Relaxed structures: Pm-3m LaCd(110) on F-43m LiZnN(110)

3 cells of LaCd(110) on 4 of LiZnN(110), with [1-11] along [1-10]; the film is strained by +1.6% and +1.6% in the plane and −1.5% along its normal. The learned potential PET-MAD placed the film on the substrate, for up to three pairs of terminations. DFT then relaxed up to 6 Å on each side of the interface, with the rest of the substrate held and the rest of the film rigid, and the same atoms of each slab alone.

The interface (15 Cd, 15 La, 52 Li, 52 N and 52 Zn atoms), relaxed in r2SCAN+rVV10:
186
Lattice="6.8727 0 0 0 9.7195 0 0 0 48" pbc="T T F"
Li 3.433 0.002 6.99
Li 6.87 0.002 6.99
Li 3.433 4.862 6.99
Li 6.87 4.862 6.99
N 1.721 3.62 7.347
N 5.157 3.62 7.347
N 1.721 8.48 7.347
N 5.157 8.48 7.347
Zn 0 2.649 7.505
Zn 3.437 2.649 7.505
Zn 0 7.509 7.505
Zn 3.437 7.509 7.505
Zn 1.717 4.84 8.946
Zn 5.153 4.84 8.946
Zn 1.717 9.7 8.946
Zn 5.153 9.7 8.946
N 0 1.208 8.97
N 3.437 1.208 8.97
N 0 6.067 8.97
N 3.437 6.067 8.97
Li 1.719 2.38 9.084
Li 5.155 2.38 9.084
Li 1.719 7.239 9.084
Li 5.155 7.239 9.084
Li 0 0.005 10.703
Li 3.436 0.005 10.703
Zn 0.001 2.446 10.742
Zn 3.437 2.446 10.742
N 1.719 3.646 10.733
N 5.155 3.646 10.733
Li 0 4.864 10.703
Li 3.436 4.864 10.703
Zn 0.001 7.306 10.742
Zn 3.437 7.306 10.742
N 1.719 8.505 10.733
N 5.155 8.505 10.733
Zn 1.718 0 12.429
Zn 5.154 0 12.429
N 0 1.215 12.429
N 3.436 1.215 12.429
Li 1.718 2.43 12.429
Li 5.154 2.43 12.429
Zn 1.718 4.86 12.429
Zn 5.154 4.86 12.429
N 0 6.075 12.429
N 3.436 6.075 12.429
Li 1.718 7.29 12.429
Li 5.154 7.29 12.429
Li 0 0 14.147
Li 3.436 0 14.147
Zn 0 2.43 14.147
Zn 3.436 2.43 14.147
N 1.718 3.645 14.147
N 5.154 3.645 14.147
Li 0 4.86 14.147
Li 3.436 4.86 14.147
Zn 0 7.29 14.147
Zn 3.436 7.29 14.147
N 1.718 8.505 14.147
N 5.154 8.505 14.147
Zn 1.718 0 15.866
Zn 5.154 0 15.866
N 0 1.215 15.866
N 3.436 1.215 15.866
Li 1.718 2.43 15.866
Li 5.154 2.43 15.866
Zn 1.718 4.86 15.866
Zn 5.154 4.86 15.866
N 0 6.075 15.866
N 3.436 6.075 15.866
Li 1.718 7.29 15.866
Li 5.154 7.29 15.866
Li 0 0 17.584
Li 3.436 0 17.584
Zn 0 2.43 17.584
Zn 3.436 2.43 17.584
N 1.718 3.645 17.584
N 5.154 3.645 17.584
Li 0 4.86 17.584
Li 3.436 4.86 17.584
Zn 0 7.29 17.584
Zn 3.436 7.29 17.584
N 1.718 8.505 17.584
N 5.154 8.505 17.584
Zn 1.718 0 19.302
Zn 5.154 0 19.302
N 0 1.215 19.302
N 3.436 1.215 19.302
Li 1.718 2.43 19.302
Li 5.154 2.43 19.302
Zn 1.718 4.86 19.302
Zn 5.154 4.86 19.302
N 0 6.075 19.302
N 3.436 6.075 19.302
Li 1.718 7.29 19.302
Li 5.154 7.29 19.302
Li 0 0 21.02
Li 3.436 0 21.02
Zn 0 2.43 21.02
Zn 3.436 2.43 21.02
N 1.718 3.645 21.02
N 5.154 3.645 21.02
Li 0 4.86 21.02
Li 3.436 4.86 21.02
Zn 0 7.29 21.02
Zn 3.436 7.29 21.02
N 1.718 8.505 21.02
N 5.154 8.505 21.02
Zn 1.718 0 22.738
Zn 5.154 0 22.738
N 0 1.215 22.738
N 3.436 1.215 22.738
Li 1.718 2.43 22.738
Li 5.154 2.43 22.738
Zn 1.718 4.86 22.738
Zn 5.154 4.86 22.738
N 0 6.075 22.738
N 3.436 6.075 22.738
Li 1.718 7.29 22.738
Li 5.154 7.29 22.738
Zn 3.449 2.445 24.448
N 1.724 3.665 24.448
N 1.716 8.483 24.437
N 5.151 8.502 24.429
Li 3.506 9.696 24.399
Li 6.785 9.7 24.387
Zn 6.868 2.45 24.458
N 5.158 3.639 24.469
Li 3.465 4.855 24.48
Li 6.865 4.857 24.482
Zn 0.022 7.269 24.471
Zn 3.411 7.271 24.48
Zn 1.688 0.16 25.849
N 0.014 1.193 26.126
N 3.392 1.2 26.149
Li 1.766 2.523 26.15
Li 5.17 7.334 26.086
Zn 5.15 0.057 26.158
Zn 1.744 4.912 26.201
N 3.482 6.077 26.211
N 6.849 6.094 26.22
Li 5.134 2.434 26.259
Zn 5.178 4.848 26.254
Li 1.67 7.313 26.392
Li 3.143 9.553 27.665
N 1.744 3.617 27.785
N 5.114 8.639 27.783
Li 0.199 9.483 27.801
Zn 0.153 2.253 27.935
N 5.209 3.554 27.908
Li 0.1 4.736 27.975
Li 3.44 4.722 28.019
Zn 3.666 7.171 27.965
Zn 3.313 2.284 28.069
Zn 6.537 7.122 28.078
N 1.782 8.184 28.178
La 4.811 9.465 29.948
Cd 1.013 0.868 30.21
La 5.369 3.257 30.188
Cd 1.983 3.664 30.247
La 1.723 7.23 30.241
Cd 5.343 6.396 30.409
Cd 0.382 4.928 32.709
La 2.008 1.885 33.05
Cd 3.293 8.516 33.004
Cd 5.493 1.777 33.123
La 3.898 5.288 33.089
La 6.691 8.381 33.069
Cd 0.605 0.405 35.755
La 4.041 0.405 35.755
Cd 2.896 3.645 35.755
La 6.332 3.645 35.755
La 1.75 6.885 35.755
Cd 5.186 6.885 35.755
La 1.749 2.018 38.411
La 4.04 5.258 38.411
La 6.331 8.498 38.411
Cd 5.188 2.026 38.542
Cd 0.607 5.265 38.542
Cd 2.897 8.505 38.542
Cd 0.617 0.396 41.054
La 4.05 0.395 41.149
Cd 2.908 3.635 41.054
La 6.341 3.635 41.149
La 1.759 6.875 41.149
Cd 5.198 6.875 41.054

The strained slab of Pm-3m LaCd(110) alone (15 Cd and 15 La atoms), relaxed in r2SCAN+rVV10:
30
Lattice="6.8727 0 0 0 9.7195 0 0 0 24" pbc="T T F"
Cd 0.644 0.402 6.585
Cd 2.932 3.641 6.583
Cd 5.223 6.881 6.585
La 4.081 0.401 6.666
La 6.368 3.64 6.664
La 1.786 6.88 6.664
La 1.785 2.027 9.241
La 4.071 5.266 9.241
La 6.363 8.507 9.241
Cd 5.219 2.028 9.265
Cd 0.631 5.267 9.263
Cd 2.923 8.507 9.263
Cd 0.639 0.405 11.999
La 4.076 0.405 11.999
Cd 2.93 3.644 11.999
La 6.367 3.644 11.999
La 1.785 6.884 11.999
Cd 5.221 6.884 11.999
La 1.784 2.017 14.655
La 4.075 5.257 14.655
La 6.366 8.497 14.655
Cd 5.223 2.025 14.786
Cd 0.641 5.265 14.786
Cd 2.932 8.505 14.786
Cd 0.651 0.395 17.298
Cd 2.942 3.635 17.298
Cd 5.233 6.875 17.298
La 4.085 0.395 17.393
La 6.376 3.634 17.393
La 1.794 6.874 17.393
